Relaxed point defects in In2Te5O13 (P-1)

Each is one defect in a periodic cell, named by the atoms that it adds and removes. Nearby atoms may have rearranged, and its site needn't be the most stable one. Unless it was free, the lattice is the bulk crystal's, which may come from another functional.

Te in place of one O atom (In12O77Te31, charge -5, atomic moments summing to 0.6 μB), loosely relaxed in r2SCAN+rVV10:
120
Lattice="-9.0262 -8.245 -0.0059 7.3741 0.4807 10.4061 -10.9417 8.3429 0.0102" pbc="T T T"
Te -9.575 -3.087 0.082
O -17.002 -1.236 0.07
O -16.352 1.564 0.124
O -9.749 1.656 0.06
O -3.02 1.429 0.268
Te -13.811 5.195 0.332
O -12.382 2.767 0.37
O -7.898 -5.515 0.505
O -5.456 2.797 0.507
Te -7.303 5.24 0.589
O -14.16 0.054 0.796
O -7.642 0.17 0.793
Te -12.553 -1.15 0.864
O -0.844 0.035 0.907
Te -6.156 -1.049 0.984
Te -10.226 7.231 1.077
O -5.479 -4.136 1.223
O -12.029 -4.168 1.301
O -10.251 4.152 1.291
O -5.136 0.265 1.872
O -11.678 0.454 1.915
In -9.533 0.666 1.942
O -9.533 -1.499 1.951
O -18.295 0.345 1.994
In -16.009 0.549 1.983
In -2.801 0.432 2.119
O -7.97 2.444 2.187
O -14.59 2.333 2.287
O -1.267 2.253 2.326
O -2.608 -1.691 2.381
In -12.443 2.309 2.546
In -5.808 2.293 2.509
O -6.98 6.688 2.481
In -8.181 -6 2.602
O -6.925 -1.663 2.708
O -8.68 -3.934 2.856
Te -9.097 3.805 2.884
O -10.795 6.488 2.872
O -13.239 -1.73 2.98
O -6.092 -6.004 3.11
Te -4.718 -4.691 3.149
Te -2.367 3.558 3.13
O -3.729 2.222 3.166
O -10.375 2.396 3.161
O -5.963 4.295 3.182
O -12.817 4.284 3.254
Te -8.638 -2.17 3.52
Te -1.541 -2.279 3.843
Te -5.805 6.041 3.846
O -8.663 0.271 3.936
O -1.652 0.082 3.992
O -15.258 0.203 4.109
O -6.18 1.581 4.462
O -12.768 1.454 4.569
O 0.631 1.497 4.616
Te -4.662 -0.461 4.82
O -4.178 -5.432 4.951
Te -11.438 -0.616 5.042
Te 1.977 -0.524 5.013
O -1.769 2.824 4.99
O -3.568 -2.129 5.056
O -8.52 2.94 5.084
Te -7.815 1.23 5.338
Te -6.656 -2.926 5.407
Te -1.06 1.105 5.468
Te -14.408 1.197 5.474
O -8.323 6.043 5.472
O -10.828 -2.323 5.668
O -13.111 -0.789 5.935
O 0.345 -0.836 5.907
O -3.624 0.64 6.076
O -10.561 0.404 6.368
O 2.844 0.387 6.402
Te -4.35 2.845 6.546
Te -10.948 2.862 6.633
Te -6.725 -5.39 6.925
Te -3.373 -3.076 6.955
O 0.275 -3.716 7.226
O -2.098 -1.587 7.203
O -4.41 4.604 7.235
Te -7.837 5.291 7.317
O 0.579 2.099 7.414
O -5.922 2.189 7.406
O -6.505 6.645 7.383
O -1.603 -5.982 7.566
O -4.58 -1.595 7.622
Te -1.196 5.222 7.562
O -8.874 -1.713 7.651
In -0.114 -1.673 7.835
O -3.187 2.286 7.94
In -4.441 6.606 7.905
O -9.73 2.23 7.952
In -6.676 -1.883 8.095
O 1.994 -1.787 8.167
In -3.215 0.071 8.164
O -7.047 -4.056 8.262
O 3.529 2.119 8.27
O -2.36 6.548 8.26
In 3.473 0.019 8.504
In -9.799 0.127 8.5
O -7.534 0.235 8.459
O -1.003 0.332 8.502
O 5.762 0.25 8.532
O -2.793 -3.583 8.94
O -7.201 4.737 9.224
Te -0.012 1.686 9.347
Te -2.311 -6.638 9.447
Te -6.589 1.6 9.386
O 1.515 0.512 9.464
O -11.664 0.646 9.548
O -4.983 0.553 9.489
O -0.894 4.731 9.517
O -0.438 -2.214 9.881
O -3.022 -1.001 9.972
O -4.763 6.058 9.965
Te -5.415 -4.644 10.149
O -6.144 -1.921 10.091
Te -3.306 3.719 10.059
Te 1.154 -4.62 10.157
O 3.731 -0.987 10.351

Te in place of one In atom (In11O78Te31, charge +3), loosely relaxed in r2SCAN+rVV10:
120
Lattice="-9.0262 -8.245 -0.0059 7.3741 0.4807 10.4061 -10.9417 8.3429 0.0102" pbc="T T T"
O -9.737 1.514 0.061
O -3.038 1.478 0.06
Te -9.478 -3.054 0.239
O -16.42 1.53 0.197
Te -13.723 5.246 0.297
Te -7.106 5.22 0.259
O -5.507 2.788 0.465
O -12.198 2.869 0.523
O -7.827 -5.396 0.823
O -7.611 0.01 0.837
O -1.046 -0.046 0.838
O -14.183 0.082 0.872
Te -12.666 -1.076 1.01
Te -6.063 -1.106 0.967
Te -10.427 7.265 1.064
O -11.992 -4.194 1.186
O -5.315 -4.118 1.239
O -9.722 4.142 1.219
In -2.922 0.293 1.844
O -11.67 0.265 1.912
O -5.1 0.255 1.87
In -9.466 0.452 1.898
In -16.009 0.493 2.007
O -7.661 -7.818 2.054
O -10.005 -5.867 2.249
O -14.644 2.292 2.329
O -7.93 2.29 2.254
O -9.408 -1.719 2.438
In -5.8 2.242 2.522
O -7.101 6.629 2.477
O -3.017 -1.726 2.555
In -12.5 2.245 2.552
Te -8.081 -5.926 2.681
O -11.147 6.323 2.726
O -13.289 -1.7 2.863
O -6.624 -1.739 2.9
O -3.613 2.126 2.952
Te -2.362 3.535 3.049
O -6.172 -6.062 3.071
O -10.412 2.228 3.063
Te -9.05 3.552 3.078
Te -4.598 -4.658 3.218
O -5.893 4.24 3.175
O -13.181 4.219 3.306
O -8.165 -4.189 3.373
Te -1.758 -2.309 3.826
Te -8.215 -2.068 3.845
Te -5.857 6.007 3.787
O -1.858 0.077 3.925
O -8.568 0.023 4.041
O -15.312 0.153 4.1
O 0.557 1.496 4.423
O -6.143 1.423 4.506
O -12.826 1.463 4.538
Te -4.78 -0.57 4.918
O -8.545 2.774 4.939
O -1.865 2.762 4.895
O -4.286 -5.486 4.984
Te 1.973 -0.669 4.986
Te -11.45 -0.512 4.965
O -4.029 -2.292 5.385
O -10.735 -2.238 5.421
Te -1.15 1.053 5.366
Te -14.44 1.119 5.468
Te -7.753 1.116 5.453
O -8.306 5.956 5.46
O -6.422 -0.891 5.826
O 0.274 -0.86 5.815
O -13.112 -0.797 5.862
O -3.901 0.421 6.269
O 2.743 0.366 6.35
O -10.618 0.466 6.348
Te -6.741 -5.444 6.616
Te -10.976 2.849 6.632
Te -4.36 2.837 6.589
O -6.729 -3.678 7.198
O 0.04 -3.715 7.189
O -4.377 4.595 7.21
Te -10.156 -2.964 7.281
Te -3.5 -3.01 7.276
O -2.187 -1.653 7.272
O -8.857 -1.592 7.286
Te -7.779 5.274 7.341
O -6.487 6.652 7.377
O -1.689 -6.011 7.494
O 0.649 2.229 7.455
O -5.983 2.254 7.452
In -6.777 -1.669 7.846
In -0.113 -1.704 7.818
In -4.397 6.608 7.845
O -3.175 2.246 7.936
O -5.605 -6.032 8.015
O -9.815 2.262 8.007
O -4.655 -1.766 8.09
O 1.997 -1.829 8.144
O -2.294 6.509 8.133
In -9.851 0.126 8.437
In -3.182 0.108 8.384
In 3.465 0.064 8.438
O -0.943 0.291 8.424
O 5.706 0.287 8.436
O -7.588 0.322 8.459
O -2.826 -3.55 9.15
O -0.468 4.745 9.165
O -7.147 4.754 9.25
Te -2.35 -6.616 9.306
Te 0.031 1.635 9.318
Te -6.582 1.659 9.321
O -5.046 0.531 9.483
O 1.566 0.464 9.504
O -11.751 0.587 9.567
O -0.392 -2.264 9.899
O -7.053 -2.175 9.923
O -4.649 6.155 9.95
Te -5.488 -4.613 10.084
Te -3.13 3.687 10.139
Te 1.242 -4.614 10.265
O -2.858 -0.884 10.282
O 3.786 -0.921 10.348
O -9.535 -0.848 10.321

Te in place of one In atom (In11O78Te31, charge +1), loosely relaxed in r2SCAN+rVV10:
120
Lattice="-9.0262 -8.245 -0.0059 7.3741 0.4807 10.4061 -10.9417 8.3429 0.0102" pbc="T T T"
O -16.385 1.547 0.101
O -9.724 1.506 0.082
Te -9.484 -3.08 0.247
O -2.982 1.52 0.15
Te -7.111 5.144 0.247
Te -13.782 5.191 0.261
O -5.536 2.727 0.452
O -12.216 2.797 0.484
O -7.872 -5.397 0.585
O -7.561 0.044 0.912
O -14.198 0.09 0.883
O -0.835 0.068 0.941
Te -12.665 -1.067 1.008
Te -6.015 -1.103 0.977
Te -10.271 7.166 1.026
O -12.226 -4.073 1.248
O -5.398 -4.149 1.204
O -9.795 4.113 1.246
O -18.188 0.109 1.924
O -5.018 0.214 1.882
O -11.658 0.27 1.882
In -16.069 0.427 1.935
In -9.454 0.426 1.921
In -2.784 0.37 1.939
O -10.243 -5.445 2.32
O -14.607 2.359 2.283
O -7.917 2.394 2.26
O -9.388 -1.743 2.43
O -2.753 -1.724 2.447
O -6.927 6.479 2.366
In -5.82 2.204 2.526
Te -8.251 -5.869 2.632
In -12.487 2.263 2.551
O -6.587 -1.705 2.949
O -13.211 -1.603 2.949
O -10.872 6.509 2.897
O -6.152 -6.085 3.032
O -3.707 2.091 3.008
Te -4.788 -4.736 3.114
O -10.391 2.152 3.074
Te -9.128 3.555 3.108
O -7.972 -4.084 3.217
Te -2.681 3.668 3.168
O -5.527 4.195 3.239
O -12.604 4.257 3.287
Te -1.549 -2.288 3.797
Te -8.195 -2.14 3.828
Te -5.781 5.985 3.783
O -1.818 0.203 3.942
O -8.593 0.039 4.025
O -15.352 0.124 4.034
O -12.859 1.424 4.506
O -6.173 1.389 4.508
O 0.476 1.684 4.707
O -4.289 -5.505 4.945
Te -4.79 -0.589 4.939
Te -11.465 -0.53 4.947
O -8.533 2.792 4.943
Te 1.861 -0.577 4.986
O -2.021 2.88 4.998
O -10.733 -2.254 5.407
O -4.075 -2.308 5.423
Te -14.498 1.11 5.411
Te -7.794 1.095 5.438
Te -1.215 1.187 5.436
O -8.387 6.037 5.425
O -13.112 -0.85 5.845
O -6.448 -0.895 5.833
O 0.208 -0.825 5.871
O -3.975 0.41 6.319
O -10.641 0.45 6.339
O 2.703 0.39 6.374
Te -6.72 -5.472 6.638
Te -11.035 2.841 6.606
Te -4.406 2.81 6.585
O -6.663 -3.688 7.193
O -0.043 -3.715 7.157
O -4.403 4.586 7.16
Te -10.179 -2.988 7.262
Te -3.53 -3.013 7.282
O -8.873 -1.619 7.286
O -2.226 -1.642 7.306
Te -7.817 5.304 7.28
O -6.512 6.671 7.327
O -1.71 -6.034 7.487
O -6.032 2.251 7.465
O 0.682 2.266 7.545
In -6.794 -1.684 7.845
In -0.146 -1.699 7.817
In -4.424 6.593 7.836
O -5.565 -6.056 8.033
O -3.241 2.242 7.97
O -9.842 2.268 7.965
O -4.682 -1.782 8.123
O 1.967 -1.825 8.122
O -2.317 6.472 8.118
In -9.853 0.12 8.414
In -3.194 0.1 8.411
In 3.473 0.051 8.437
O 5.723 0.248 8.508
O -7.605 0.306 8.475
O -0.951 0.31 8.472
O -0.496 4.69 9.141
O -2.867 -3.559 9.171
O -7.184 4.731 9.176
Te -6.614 1.663 9.339
Te -2.303 -6.65 9.365
Te 0.038 1.65 9.366
O -5.076 0.511 9.498
O 1.571 0.46 9.53
O -11.696 0.56 9.521
O -7.07 -2.238 9.906
O -0.427 -2.215 9.886
O -4.735 6.053 9.894
Te -5.494 -4.603 10.139
Te 1.196 -4.618 10.14
Te -3.154 3.661 10.131
O 3.741 -0.971 10.316
O -9.537 -0.934 10.277
O -2.898 -0.904 10.306

Te in place of one In atom (In11O78Te31, charge +2, atomic moments summing to 0.9 μB), loosely relaxed in r2SCAN+rVV10:
120
Lattice="-9.0262 -8.245 -0.0059 7.3741 0.4807 10.4061 -10.9417 8.3429 0.0102" pbc="T T T"
O -16.387 1.545 0.141
O -9.738 1.502 0.065
O -3.015 1.5 0.108
Te -9.479 -3.064 0.243
Te -13.76 5.223 0.287
Te -7.103 5.184 0.252
O -12.205 2.834 0.509
O -5.529 2.757 0.451
O -7.839 -5.401 0.696
O -7.576 0.026 0.87
O -0.909 0.014 0.901
O -14.197 0.072 0.872
Te -12.668 -1.075 1.019
Te -6.021 -1.097 0.977
Te -10.318 7.205 1.034
O -12.142 -4.124 1.228
O -5.355 -4.133 1.221
O -9.741 4.123 1.224
O -5.041 0.245 1.875
O -11.67 0.267 1.912
In -9.459 0.447 1.907
In -2.815 0.382 1.918
O -18.333 0.287 1.974
In -16.056 0.455 1.964
O -10.187 -5.683 2.253
O -14.634 2.3 2.306
O -7.933 2.303 2.253
O -9.395 -1.723 2.434
O -7.053 6.572 2.44
O -2.882 -1.688 2.494
In -5.815 2.219 2.52
Te -8.139 -5.891 2.649
In -12.494 2.263 2.558
O -10.997 6.387 2.801
O -13.273 -1.684 2.888
O -6.603 -1.713 2.923
O -3.691 2.136 3.022
O -6.156 -6.046 3.056
O -10.407 2.214 3.076
Te -9.063 3.551 3.087
Te -2.515 3.611 3.112
Te -4.688 -4.706 3.166
O -5.841 4.219 3.204
O -8.109 -4.123 3.295
O -12.977 4.247 3.281
Te -1.66 -2.304 3.795
Te -8.203 -2.09 3.839
Te -5.849 5.996 3.789
O -1.839 0.15 3.949
O -8.589 0.035 4.037
O -15.336 0.146 4.071
O -12.842 1.447 4.53
O -6.159 1.402 4.506
O 0.537 1.566 4.552
Te -4.783 -0.578 4.927
O -8.536 2.784 4.94
O -1.901 2.837 4.94
O -4.292 -5.493 4.961
Te 1.922 -0.637 4.99
Te -11.463 -0.52 4.96
O -4.048 -2.297 5.404
O -10.738 -2.244 5.419
Te -14.469 1.115 5.442
Te -7.773 1.107 5.447
Te -1.165 1.127 5.404
O -8.34 5.983 5.446
O -6.433 -0.895 5.828
O 0.244 -0.849 5.847
O -13.117 -0.814 5.862
O -3.936 0.418 6.294
O -10.626 0.46 6.34
O 2.725 0.373 6.362
Te -6.729 -5.458 6.628
Te -11.003 2.845 6.621
Te -4.382 2.82 6.583
O -6.708 -3.683 7.198
O 0.001 -3.719 7.184
O -4.396 4.588 7.181
Te -10.165 -2.977 7.273
Te -3.512 -3.01 7.277
O -8.864 -1.605 7.287
O -2.204 -1.646 7.292
Te -7.794 5.277 7.317
O -6.5 6.653 7.357
O -1.694 -6.024 7.497
O 0.664 2.243 7.492
O -6.003 2.25 7.456
In -6.782 -1.675 7.843
In -0.126 -1.702 7.82
In -4.412 6.594 7.845
O -3.198 2.246 7.944
O -5.581 -6.042 8.022
O -9.818 2.266 7.981
O -4.666 -1.774 8.105
O 1.983 -1.836 8.134
O -2.304 6.488 8.128
In -9.846 0.124 8.419
In -3.184 0.107 8.399
In 3.471 0.057 8.436
O -0.943 0.296 8.448
O -7.592 0.313 8.464
O 5.717 0.267 8.475
O -2.848 -3.553 9.164
O -7.178 4.734 9.224
O -0.476 4.72 9.155
Te -2.321 -6.639 9.342
Te 0.039 1.638 9.344
Te -6.592 1.656 9.332
O -5.055 0.522 9.488
O 1.574 0.462 9.513
O -11.712 0.573 9.538
O -7.057 -2.202 9.914
O -0.405 -2.249 9.895
O -4.703 6.096 9.921
Te -5.495 -4.604 10.109
Te -3.143 3.672 10.137
Te 1.235 -4.614 10.196
O -9.529 -0.886 10.297
O -2.866 -0.888 10.296
O 3.761 -0.948 10.322

In in place of one O atom (In13O77Te30, charge +1), loosely relaxed in r2SCAN+rVV10:
120
Lattice="-9.0262 -8.245 -0.0059 7.3741 0.4807 10.4061 -10.9417 8.3429 0.0102" pbc="T T T"
O -16.321 1.558 0.115
O -9.557 1.607 0.067
O -2.995 1.58 0.135
Te -9.437 -3.104 0.278
Te -13.726 5.167 0.292
Te -7.083 5.213 0.314
O -7.869 -5.481 0.475
O -12.149 2.768 0.504
O -5.393 2.769 0.547
O -0.864 0.029 0.894
O -14.167 0.1 0.936
Te -12.626 -1.062 1.068
O -7.393 -0.048 1.078
Te -10.267 7.222 1.065
O -5.46 -4.155 1.243
O -9.742 4.17 1.238
O -12.067 -4.018 1.294
Te -5.992 -1.27 1.343
O -18.285 0.327 1.908
O -11.584 0.29 1.883
In -9.32 0.462 1.933
O -4.946 0.204 2.001
In -2.713 0.435 1.979
In -16.049 0.513 1.986
O -10.253 -5.865 2.271
O -14.521 2.411 2.268
O -7.836 2.409 2.262
O -2.719 -1.749 2.431
O -6.981 6.614 2.434
In -8.142 -6.009 2.537
O -9.336 -1.695 2.455
In -12.41 2.264 2.58
In -5.754 2.282 2.676
O -10.858 6.623 2.932
O -13.215 -1.601 2.98
O -6.054 -6.086 3.087
Te -4.736 -4.727 3.118
O -6.531 -1.833 3.149
O -10.309 2.176 3.055
O -3.671 2.193 3.1
Te -9.043 3.576 3.124
Te -2.364 3.561 3.205
O -5.768 4.298 3.243
O -12.416 4.266 3.256
O -8.265 -4.049 3.372
Te -1.53 -2.291 3.801
Te -5.812 6.072 3.834
Te -8.29 -2.263 3.924
O -8.56 0.136 4.04
O -1.957 0.091 4.012
O -15.254 0.192 4.056
O 0.531 1.299 4.439
O -12.774 1.44 4.553
O -6.123 1.41 4.593
O -4.152 -5.436 4.954
Te -4.79 -0.609 5.005
Te 1.898 -0.604 4.958
Te -11.462 -0.481 4.957
O -1.798 2.816 4.979
O -8.473 2.854 4.958
O -10.748 -2.236 5.435
Te -1.095 1.057 5.392
O -4.113 -2.363 5.473
Te -7.793 1.118 5.467
Te -14.436 1.163 5.451
O -8.369 5.997 5.472
O 0.248 -0.88 5.877
O -13.098 -0.815 5.874
O -6.437 -0.84 5.925
O 2.735 0.405 6.326
O -3.946 0.379 6.363
O -10.649 0.482 6.362
Te -6.736 -5.39 6.476
Te -11.003 2.861 6.621
Te -4.479 2.782 6.66
O -6.86 -3.614 7.037
O 0.524 2.341 7.021
O -0.002 -3.711 7.209
Te -10.159 -2.924 7.248
O -4.441 4.572 7.188
Te -3.533 -3.1 7.281
O -2.225 -1.752 7.3
O -8.883 -1.534 7.296
Te -7.836 5.269 7.31
O -6.506 6.628 7.319
O -6.15 2.255 7.442
O -1.7 -6.005 7.48
In -0.15 -1.689 7.84
In -6.811 -1.67 7.886
In -4.426 6.582 7.852
O -5.791 -5.947 8.03
O -9.846 2.278 8.003
O -4.69 -1.879 8.147
O -2.317 6.478 8.148
O 1.97 -1.814 8.154
O -3.519 2.176 8.162
In -3.287 -0.029 8.403
In 3.488 -0.039 8.406
In -9.848 0.146 8.442
O -1.11 0.324 8.357
O -7.629 0.313 8.543
O 5.718 0.258 8.469
Te -0.716 2.193 8.71
O -2.867 -3.602 9.225
O -7.138 4.724 9.198
O -0.383 4.778 9.171
Te -2.297 -6.648 9.346
Te -6.61 1.643 9.401
O -5.12 0.416 9.512
O -11.711 0.546 9.506
O -0.389 -2.211 9.909
In 1.599 1.409 9.862
O -4.649 5.998 9.924
O -7.025 -2.205 9.968
Te 1.197 -4.626 10.128
Te -3.149 3.754 10.139
Te -5.343 -4.453 10.189
O 3.864 -1.006 10.327
O -9.528 -0.882 10.327
O -2.867 -0.945 10.324

In in place of one O atom (In13O77Te30, charge +3), loosely relaxed in r2SCAN+rVV10:
120
Lattice="-9.0262 -8.245 -0.0059 7.3741 0.4807 10.4061 -10.9417 8.3429 0.0102" pbc="T T T"
O -3.002 1.403 0.053
O -16.307 1.614 0.136
Te -13.669 5.182 0.312
Te -7.124 5.185 0.297
Te -9.537 -3.034 0.37
O -12.14 2.775 0.44
O -7.912 -5.529 0.5
O -5.526 2.701 0.513
O -14.174 0.118 0.906
O -7.474 0.116 0.895
O -0.801 0.064 0.889
Te -10.119 7.264 0.92
Te -5.982 -1.122 1.059
O -12.146 -4.19 1.191
Te -12.708 -1.102 1.16
O -9.688 4.127 1.196
O -5.495 -4.128 1.288
O -18.248 0.331 1.919
O -11.662 0.288 1.873
In -9.386 0.537 1.932
O -4.956 0.182 1.961
In -2.722 0.391 1.99
In -16.023 0.57 2.03
O -9.374 -1.618 2.248
O -2.439 -1.736 2.338
O -1.3 2.251 2.301
O -14.563 2.43 2.282
O -7.919 2.394 2.275
O -7.002 6.633 2.412
In -12.454 2.271 2.538
In -8.197 -6.034 2.567
In -5.82 2.241 2.592
O -6.619 -1.746 2.918
O -13.253 -1.608 3.008
O -10.37 2.178 3.037
O -6.115 -6.041 3.136
Te -4.795 -4.684 3.106
O -8.486 -3.999 3.066
O -3.743 2.14 3.09
Te -2.443 3.509 3.126
Te -9.123 3.594 3.111
O -12.206 4.283 3.14
O -5.791 4.287 3.216
O 0.251 -1.736 3.313
Te -8.301 -2.248 3.711
Te -5.888 6.046 3.83
Te -1.497 -2.362 3.861
O -8.636 0.127 4.005
O -2.07 0.078 4.141
O -15.266 0.202 4.068
O -12.776 1.504 4.546
O 0.439 1.377 4.571
O -6.206 1.46 4.566
Te 1.602 -0.875 4.82
O -4.205 -5.44 4.977
Te -11.391 -0.463 4.98
Te -4.653 -0.396 4.991
O -1.922 2.828 4.979
O -8.584 2.857 4.966
O -4.066 -2.212 5.255
O -10.591 -2.161 5.442
Te -7.877 1.151 5.408
Te -1.223 1.106 5.482
Te -14.41 1.171 5.455
O -8.591 5.85 5.468
In -6.024 -3.155 5.737
O 0.035 -0.976 5.889
O -13.03 -0.797 5.881
O -6.284 -0.87 5.981
O -10.556 0.559 6.344
Te -6.749 -6.127 6.396
O 2.388 0.187 6.484
O -3.913 0.472 6.479
Te -4.466 2.882 6.603
Te -11.195 2.941 6.69
O -4.52 4.676 7.08
Te -10.015 -2.915 7.271
Te -7.762 5.258 7.349
O -6.555 6.719 7.337
O -0.718 -3.677 7.369
Te -3.199 -3.178 7.389
O -8.679 -1.575 7.391
O -12.742 2.148 7.438
O -6.076 2.345 7.501
O 0.767 2.326 7.524
O -2.362 -1.514 7.569
O -5.476 -6.16 7.789
O -5.039 -2.638 7.763
In -4.39 6.62 7.832
In -0.162 -1.657 7.922
O -3.286 2.405 8.018
O -11.255 -1.733 8.074
In -6.586 -1.181 8.129
O -10.045 2.419 8.097
O 1.907 -2.014 8.205
In -9.872 0.192 8.392
In 3.54 0.025 8.537
O -0.87 0.356 8.518
O -7.751 0.566 8.543
O 5.741 0.206 8.584
In -3.074 0.345 8.595
O -2.957 -3.629 9.247
O -5.246 0.323 9.233
O -7.066 4.726 9.195
O -0.437 4.725 9.185
Te 0.154 1.668 9.432
Te -6.583 1.78 9.416
Te -2.375 -6.659 9.47
O 1.662 0.48 9.529
O -11.687 0.514 9.569
O -4.635 6.058 9.903
O -0.493 -2.156 10.009
O -7.088 -2.141 9.961
Te -5.508 -4.667 10.13
Te -3.093 3.709 10.091
Te 1.138 -4.602 10.169
O -3.062 -0.968 10.273
O -9.667 -0.904 10.335
O 3.79 -1.022 10.373
O -2.341 1.955 10.405

In in place of one O atom (In13O77Te30, charge +5), loosely relaxed in r2SCAN+rVV10:
120
Lattice="-9.0262 -8.245 -0.0059 7.3741 0.4807 10.4061 -10.9417 8.3429 0.0102" pbc="T T T"
O -2.955 1.409 0.104
O -16.302 1.587 0.094
Te -9.574 -3.097 0.276
Te -13.676 5.19 0.257
Te -7.186 5.219 0.332
O -12.09 2.735 0.419
O -7.886 -5.535 0.464
O -5.494 2.716 0.556
O -14.224 0.081 0.889
O -7.453 0.075 0.874
O -0.813 0.108 0.884
Te -10.158 7.312 0.917
Te -12.704 -1.112 1.119
Te -5.842 -1.145 1.059
O -9.645 4.138 1.12
O -12.136 -4.133 1.235
O -5.452 -4.152 1.252
O -4.884 0.203 1.946
O -11.678 0.264 1.879
O -18.259 0.355 1.919
In -9.418 0.471 1.935
In -16.026 0.581 2.047
In -2.658 0.452 2.082
O -7.889 2.352 2.22
O -14.506 2.451 2.221
O -10.275 -5.916 2.33
O -9.287 -1.674 2.266
O -2.444 -1.685 2.398
O -7.075 6.677 2.449
In -8.142 -5.994 2.542
In -12.414 2.303 2.541
In -5.787 2.27 2.627
O -13.277 -1.682 2.94
O -6.516 -1.655 2.913
O -10.341 2.191 2.972
O -6.039 -6.069 3.131
Te -4.729 -4.692 3.097
O -3.706 2.208 3.124
Te -9.051 3.573 3.071
O -8.159 -4.003 3.161
Te -2.398 3.569 3.178
O -12.24 4.307 3.186
O -5.983 4.304 3.211
O 0.265 -1.715 3.352
Te -8.181 -2.225 3.722
Te -5.913 6.069 3.827
Te -1.508 -2.341 3.906
O -8.656 0.138 3.97
O -15.153 0.19 4.041
O -2.037 0.156 4.215
O -12.662 1.447 4.539
O -6.177 1.41 4.535
O 0.514 1.447 4.57
Te 1.569 -0.839 4.752
O -4.069 -5.463 4.911
Te -11.379 -0.459 4.932
O -8.552 2.863 4.916
Te -4.811 -0.613 4.97
O -1.866 2.905 5.01
O -10.76 -2.288 5.349
O -4.085 -2.33 5.413
Te -14.315 1.141 5.448
Te -7.87 1.14 5.356
O -8.621 5.903 5.446
Te -1.128 1.179 5.498
O -6.53 -1.009 5.717
O 0.038 -0.873 5.885
O -13.012 -0.768 5.868
Te -6.475 -5.993 6.248
O -10.426 0.442 6.298
O 2.381 0.379 6.459
Te -4.474 2.841 6.63
Te -11.161 2.922 6.635
O -4.435 0.193 6.685
Te -10.378 -3.041 7.095
O -8.664 -2.184 7.059
O -4.208 4.65 7.052
O -0.673 -3.697 7.226
Te -3.5 -3.152 7.246
Te -7.824 5.302 7.312
O -6.563 6.723 7.281
O -12.694 2.099 7.403
O 1.131 2.857 7.412
O -2.495 -1.56 7.526
O -6.054 2.46 7.623
O -5.276 -6.092 7.698
O -5.346 -2.67 7.819
In -0.231 -1.72 7.85
In -6.164 -0.715 7.794
In -4.422 6.631 7.81
O -3.191 2.273 7.908
O -11.237 -1.642 8.022
In -7.413 -3.501 8.122
O -10.015 2.402 8.061
O 1.884 -1.918 8.155
In -9.888 0.23 8.409
In 3.523 0.061 8.475
O -0.814 0.335 8.494
O -7.717 0.52 8.513
O 5.724 0.21 8.572
In -3.022 0.296 8.608
O -3.159 -3.555 9.222
O -0.372 4.631 9.242
O -7.095 4.75 9.166
Te -2.377 -6.633 9.413
O -5.2 0.442 9.361
Te -6.675 1.811 9.535
O -11.704 0.54 9.563
O 1.712 0.526 9.555
Te 0.102 1.578 9.598
O -7.204 -2.152 9.762
O -0.539 -2.235 9.897
O -4.633 6.037 9.85
Te 1.156 -4.591 10.136
Te -3.057 3.681 10.061
Te -5.438 -4.682 10.22
O 3.78 -1.012 10.335
O -9.709 -0.901 10.293
O -3.027 -0.94 10.323
O -2.243 1.922 10.376
